Relaxed crystal structures

K4AgTe3 (I4/mcm), relaxed in r2SCAN+rVV10:
{"group": "I4/mcm", "cell": {"a": 12.995, "c": 6.15}, "sites": [["K", "16k", 0.0888, 0.2278, 0], ["Ag", "4b", 0, 0.5, 0.25], ["Te", "4a", 0, 0, 0.25], ["Te", "8h", 0.1397, 0.6397, 0]]}

Mg3P8Te3 (P21/m), relaxed in r2SCAN+rVV10:
{"group": "P2_1/m", "cell": {"a": 4.615, "b": 13.281, "c": 12.382, "beta": 90}, "sites": [["P", "4f", 0.0908, 0.0004, 0.0844], ["P", "2e", 0.0946, 0.25, 0.0831], ["P", "2e", 0.9131, 0.25, 0.9142], ["P", "4f", 0.412, 0.1247, 0.0853], ["P", "4f", 0.4065, 0.6253, 0.0835], ["Te", "2e", 0.7488, 0.25, 0.3662], ["Te", "4f", 0.7506, 0.5834, 0.3663], ["Mg", "2e", 0.2495, 0.25, 0.4951], ["Mg", "4f", 0.2503, 0.5833, 0.4952]]}

Mg3P16Te3 (Pmn21), relaxed in r2SCAN+rVV10:
{"group": "Pmn2_1", "cell": {"a": 13.242, "b": 17.774, "c": 4.565}, "sites": [["P", "2a", 0, 0.209, 0.0916], ["P", "4b", 0.2497, 0.2095, 0.0893], ["P", "2a", 0.5, 0.21, 0.087], ["P", "4b", 0.1252, 0.2098, 0.4133], ["P", "4b", 0.3752, 0.2091, 0.4101], ["P", "2a", 0, 0.0908, 0.9133], ["P", "4b", 0.2502, 0.0913, 0.9119], ["P", "2a", 0.5, 0.0916, 0.9104], ["P", "4b", 0.1249, 0.0915, 0.5902], ["P", "4b", 0.3749, 0.091, 0.5881], ["Te", "2a", 0, 0.406, 0.75], ["Te", "4b", 0.3333, 0.406, 0.7523], ["Mg", "2a", 0, 0.4973, 0.2507], ["Mg", "4b", 0.3333, 0.4972, 0.2519]]}

MgP8Te (P21/m), relaxed in r2SCAN+rVV10:
{"group": "P2_1/m", "cell": {"a": 4.541, "b": 13.229, "c": 23.136, "beta": 89.99}, "sites": [["P", "4f", 0.0876, 0, 0.0455], ["P", "2e", 0.0878, 0.25, 0.0456], ["P", "2e", 0.0873, 0.75, 0.0455], ["P", "4f", 0.4125, 0.125, 0.0455], ["P", "4f", 0.4122, 0.625, 0.0456], ["P", "4f", 0.911, 0.1251, 0.1859], ["P", "4f", 0.9128, 0.6249, 0.1854], ["P", "4f", 0.5874, -0.0001, 0.1856], ["P", "2e", 0.5862, 0.25, 0.1853], ["P", "2e", 0.5887, 0.75, 0.186], ["P", "4f", 0.0861, 0.1249, 0.2769], ["P", "4f", 0.089, 0.6252, 0.2763], ["P", "4f", 0.4116, 0.0002, 0.2766], ["P", "2e", 0.4096, 0.25, 0.2762], ["P", "2e", 0.4137, 0.75, 0.277], ["Te", "2e", 0.7516, 0.25, 0.4275], ["Te", "4f", 0.7493, 0.5833, 0.4275], ["Mg", "2e", 0.2508, 0.25, 0.4982], ["Mg", "4f", 0.2496, 0.5833, 0.4982]]}

MgP3Te (P21), relaxed in r2SCAN+rVV10:
{"group": "P2_1", "cell": {"a": 4.503, "b": 6.574, "c": 35.638, "beta": 86.62}, "sites": [["P", "2a", 0.0719, 0.0013, 0.0298], ["P", "2a", 0.0716, 0.5018, 0.0297], ["P", "2a", 0.3994, 0.2517, 0.0297], ["P", "2a", 0.3999, 0.7514, 0.0296], ["P", "2a", 0.8229, 0.2514, 0.1193], ["P", "2a", 0.8244, 0.752, 0.1207], ["P", "2a", 0.4944, 0.0009, 0.121], ["P", "2a", 0.4962, 0.5024, 0.1215], ["P", "2a", -0.0362, 0.2515, 0.1787], ["P", "2a", -0.0329, 0.7521, 0.1802], ["P", "2a", 0.2944, 0.0032, 0.1806], ["P", "2a", 0.291, 0.5, 0.1808], ["Te", "2a", 0.8534, 0.0874, 0.274], ["Mg", "2a", 0.3467, 0.3034, 0.2889], ["Te", "2a", 0.324, 0.611, 0.3414], ["Mg", "2a", 0.825, 0.8635, 0.3395], ["Te", "2a", 0.7947, 0.1089, 0.4042], ["Mg", "2a", 0.2942, 0.3609, 0.4052], ["Te", "2a", 0.2647, 0.6105, 0.4685], ["Mg", "2a", 0.765, 0.8613, 0.4679]]}

ZnP8Te (P21/m), relaxed in r2SCAN+rVV10:
{"group": "P2_1/m", "cell": {"a": 4.408, "b": 13.173, "c": 22.876, "beta": 90.01}, "sites": [["P", "4f", 0.0831, 0, 0.0465], ["P", "2e", 0.0834, 0.25, 0.0466], ["P", "2e", 0.0829, 0.75, 0.0464], ["P", "4f", 0.4171, 0.125, 0.0465], ["P", "4f", 0.4168, 0.625, 0.0465], ["P", "4f", 0.9161, 0.1251, 0.1873], ["P", "4f", 0.9177, 0.6249, 0.1866], ["P", "4f", 0.5834, -0.0001, 0.187], ["P", "2e", 0.5823, 0.25, 0.1864], ["P", "2e", 0.5846, 0.75, 0.1875], ["P", "4f", 0.0821, 0.1249, 0.2803], ["P", "4f", 0.0849, 0.6251, 0.2795], ["P", "4f", 0.417, 0.0002, 0.2799], ["P", "2e", 0.415, 0.25, 0.2793], ["P", "2e", 0.419, 0.75, 0.2805], ["Te", "2e", 0.7552, 0.25, 0.43], ["Te", "4f", 0.7473, 0.5834, 0.4301], ["Zn", "2e", 0.2528, 0.25, 0.4998], ["Zn", "4f", 0.2486, 0.5834, 0.5]]}

In2PTe (P-3m1), relaxed in r2SCAN+rVV10:
{"group": "P-3m1", "cell": {"a": 4.232, "c": 15.815}, "sites": [["In", "2c", 0, 0, 0.0886], ["P", "2d", "1/3", "2/3", 0.1462], ["In", "2d", "1/3", "2/3", 0.3032], ["Te", "2d", "1/3", "2/3", 0.608]]}

MgP4Te (Pc), relaxed in r2SCAN+rVV10:
{"group": "Pn", "cell": {"a": 4.498, "b": 40.915, "c": 6.579, "beta": 89.99}, "sites": [["P", "2a", 0.914, 0.0395, 0.0015], ["P", "2a", 0.9138, 0.0395, 0.5014], ["P", "2a", 0.5858, 0.0396, 0.2514], ["P", "2a", 0.5859, 0.0396, 0.7516], ["P", "2a", 0.0854, 0.0912, 0.0013], ["P", "2a", 0.0853, 0.0912, 0.5017], ["P", "2a", 0.4132, 0.0913, 0.2516], ["P", "2a", 0.4137, 0.0912, 0.7513], ["P", "2a", 0.8735, 0.169, 0.2514], ["P", "2a", 0.8757, 0.1703, 0.752], ["P", "2a", 0.5456, 0.1706, 0.0009], ["P", "2a", 0.5477, 0.171, 0.5024], ["P", "2a", 0.0418, 0.2207, 0.2514], ["P", "2a", 0.0458, 0.222, 0.7521], ["P", "2a", 0.3736, 0.2224, 0.0031], ["P", "2a", 0.3702, 0.2226, 0.4999], ["Te", "2a", 0.9748, 0.3035, 0.0884], ["Mg", "2a", 0.4751, 0.3165, 0.3046], ["Te", "2a", 0.4769, 0.3621, 0.612], ["Mg", "2a", 0.977, 0.3605, 0.8646], ["Te", "2a", 0.977, 0.4167, 0.1099], ["Mg", "2a", 0.4769, 0.4176, 0.3621], ["Te", "2a", 0.4771, 0.4726, 0.6115], ["Mg", "2a", 0.977, 0.4721, 0.8624]]}

MgP4Te (P21), relaxed in r2SCAN+rVV10:
{"group": "P2_1", "cell": {"a": 4.496, "b": 6.58, "c": 50.851, "beta": 87.56}, "sites": [["P", "2a", 0.0759, 0.0001, 0.0208], ["P", "2a", 0.0759, 0.5001, 0.0208], ["P", "2a", 0.4041, 0.2501, 0.0208], ["P", "2a", 0.4041, 0.7501, 0.0208], ["P", "2a", 0.8794, 0.2502, 0.0845], ["P", "2a", 0.8793, 0.7501, 0.0845], ["P", "2a", 0.5512, 0.0002, 0.0845], ["P", "2a", 0.5511, 0.5001, 0.0846], ["P", "2a", 0.0309, 0.2499, 0.1262], ["P", "2a", 0.0307, 0.7503, 0.1262], ["P", "2a", 0.3592, 0, 0.1261], ["P", "2a", 0.3587, 0.5002, 0.1262], ["P", "2a", 0.7963, 0.5001, 0.1889], ["P", "2a", 0.798, 0.0006, 0.1899], ["P", "2a", 0.4677, 0.2495, 0.1901], ["P", "2a", 0.4697, 0.751, 0.1904], ["P", "2a", 0.9447, 0.5001, 0.2305], ["P", "2a", 0.9481, 0.0008, 0.2315], ["P", "2a", 0.2758, 0.2518, 0.2318], ["P", "2a", 0.2724, 0.7487, 0.232], ["Te", "2a", 0.8456, 0.335, 0.2972], ["Mg", "2a", 0.3409, 0.5512, 0.3078], ["Te", "2a", 0.3249, 0.8588, 0.3444], ["Mg", "2a", 0.8256, 0.1115, 0.3431], ["Te", "2a", 0.8038, 0.3566, 0.3885], ["Mg", "2a", 0.3034, 0.6089, 0.3891], ["Te", "2a", 0.2821, 0.8584, 0.4334], ["Mg", "2a", 0.7823, 0.1094, 0.4331], ["Te", "2a", 0.7608, 0.3579, 0.4777], ["Mg", "2a", 0.2607, 0.6088, 0.4779]]}

MgP4Te (Pmn21), relaxed in r2SCAN+rVV10:
{"group": "Pmn2_1", "cell": {"a": 6.713, "b": 38.068, "c": 4.259}, "sites": [["P", "2a", 0, 0.0414, 0.92], ["P", "2a", 0.5, 0.0414, 0.9198], ["P", "4b", 0.25, 0.0421, 0.5774], ["P", "2a", 0, 0.0977, 0.0772], ["P", "2a", 0.5, 0.0976, 0.0771], ["P", "4b", 0.2501, 0.0983, 0.4197], ["P", "4b", 0.2499, 0.1808, 0.9106], ["P", "2a", 0, 0.1819, 0.5673], ["P", "2a", 0.5, 0.1826, 0.5692], ["P", "4b", 0.2496, 0.2369, 0.0659], ["P", "2a", 0, 0.2383, 0.4103], ["P", "2a", 0.5, 0.2387, 0.4067], ["Te", "2a", 0, 0.3246, 0.9948], ["Mg", "4b", 0.2246, 0.3589, 0.494], ["Te", "2a", 0.5, 0.3858, 0.9941], ["Te", "2a", 0, 0.4235, 0.4945], ["Mg", "4b", 0.2534, 0.4521, 0.9945], ["Te", "2a", 0.5, 0.4835, 0.4945]]}
